Relaxed structures: FrCrSe2

In FrCrSe2, every Se atom was replaced by S or Te. Each began in the structure of FrCrSe2, and the atoms and the lattice relaxed within its symmetry.

FrCrSe2 (R-3m), spin-polarized, relaxed in HSE06 (our DFT code):
{"group": "R-3m", "cell": {"a": 3.923, "c": 24.416}, "sites": [["Cr", "3b", 0, 0, 0.5], ["Fr", "3a", 0, 0, 0], ["Se", "6c", 0, 0, 0.2198]]}

FrCrSe2 (R-3m), spin-polarized, relaxed in PBEsol (our DFT code):
{"group": "R-3m", "cell": {"a": 3.875, "c": 23.867}, "sites": [["Cr", "3b", 0, 0, 0.5], ["Fr", "3a", 0, 0, 0], ["Se", "6c", 0, 0, 0.2195]]}

FrCrSe2 (R-3m), spin-polarized, relaxed in AM05+U (VASP):
{"group": "R-3m", "cell": {"a": 3.94, "c": 24.126}, "sites": [["Cr", "3b", 0, 0, 0.5], ["Fr", "3a", 0, 0, 0], ["Se", "6c", 0, 0, 0.22]]}

FrCrSe2 (R-3m), spin-polarized, relaxed in MS2 (VASP):
{"group": "R-3m", "cell": {"a": 3.891, "c": 24.304}, "sites": [["Cr", "3b", 0, 0, 0.5], ["Fr", "3a", 0, 0, 0], ["Se", "6c", 0, 0, 0.2199]]}

FrCrS2 (R-3m), spin-polarized, relaxed in PBEsol (our DFT code):
{"group": "R-3m", "cell": {"a": 3.708, "c": 22.872}, "sites": [["Cr", "3b", 0, 0, 0.5], ["Fr", "3a", 0, 0, 0], ["S", "6c", 0, 0, 0.2183]]}

FrCrS2 (R-3m), spin-polarized, relaxed in r2SCAN (our DFT code):
{"group": "R-3m", "cell": {"a": 3.757, "c": 23.524}, "sites": [["Cr", "3b", 0, 0, 0.5], ["Fr", "3a", 0, 0, 0], ["S", "6c", 0, 0, 0.2186]]}

FrCrS2 (R-3m), spin-polarized, relaxed in MS2 (VASP):
{"group": "R-3m", "cell": {"a": 3.726, "c": 23.342}, "sites": [["Cr", "3b", 0, 0, 0.5], ["Fr", "3a", 0, 0, 0], ["S", "6c", 0, 0, 0.2191]]}

FrCrTe2 (R-3m), spin-polarized, relaxed in PBEsol (our DFT code):
{"group": "R-3m", "cell": {"a": 4.148, "c": 25.552}, "sites": [["Cr", "3b", 0, 0, 0.5], ["Fr", "3a", 0, 0, 0], ["Te", "6c", 0, 0, 0.2202]]}

FrCrTe2 (R-3m), spin-polarized, relaxed in r2SCAN (our DFT code):
{"group": "R-3m", "cell": {"a": 4.223, "c": 26.244}, "sites": [["Cr", "3b", 0, 0, 0.5], ["Fr", "3a", 0, 0, 0], ["Te", "6c", 0, 0, 0.2205]]}

FrCrTe2 (R-3m), spin-polarized, relaxed in AM05+U (VASP):
{"group": "R-3m", "cell": {"a": 4.241, "c": 25.774}, "sites": [["Cr", "3b", 0, 0, 0.5], ["Fr", "3a", 0, 0, 0], ["Te", "6c", 0, 0, 0.2207]]}

FrCrTe2 (R-3m), spin-polarized, relaxed in MS2 (VASP):
{"group": "R-3m", "cell": {"a": 4.166, "c": 25.992}, "sites": [["Cr", "3b", 0, 0, 0.5], ["Fr", "3a", 0, 0, 0], ["Te", "6c", 0, 0, 0.2203]]}

FrCrTe2 (R-3m), held on the lattice of FrCrSe2, spin-polarized, relaxed in HSE06 (our DFT code):
{"group": "R-3m", "cell": {"a": 3.923, "c": 24.415}, "sites": [["Cr", "3b", 0, 0, 0.5], ["Fr", "3a", 0, 0, 0], ["Te", "6c", 0, 0, 0.2241]]}

FrCrTe2 (R-3m), held on the lattice of FrCrSe2, spin-polarized, relaxed in PBEsol (our DFT code):
{"group": "R-3m", "cell": {"a": 3.875, "c": 23.866}, "sites": [["Cr", "3b", 0, 0, 0.5], ["Fr", "3a", 0, 0, 0], ["Te", "6c", 0, 0, 0.2239]]}

FrCrTe2 (R-3m), held on the lattice of FrCrSe2, spin-polarized, relaxed in r2SCAN (our DFT code):
{"group": "R-3m", "cell": {"a": 3.924, "c": 24.519}, "sites": [["Cr", "3b", 0, 0, 0.5], ["Fr", "3a", 0, 0, 0], ["Te", "6c", 0, 0, 0.2239]]}

FrCrTe2 (R-3m), held on the lattice of FrCrSe2, spin-polarized, relaxed in MS2 (VASP):
{"group": "R-3m", "cell": {"a": 3.891, "c": 24.3}, "sites": [["Cr", "3b", 0, 0, 0.5], ["Fr", "3a", 0, 0, 0], ["Te", "6c", 0, 0, 0.224]]}
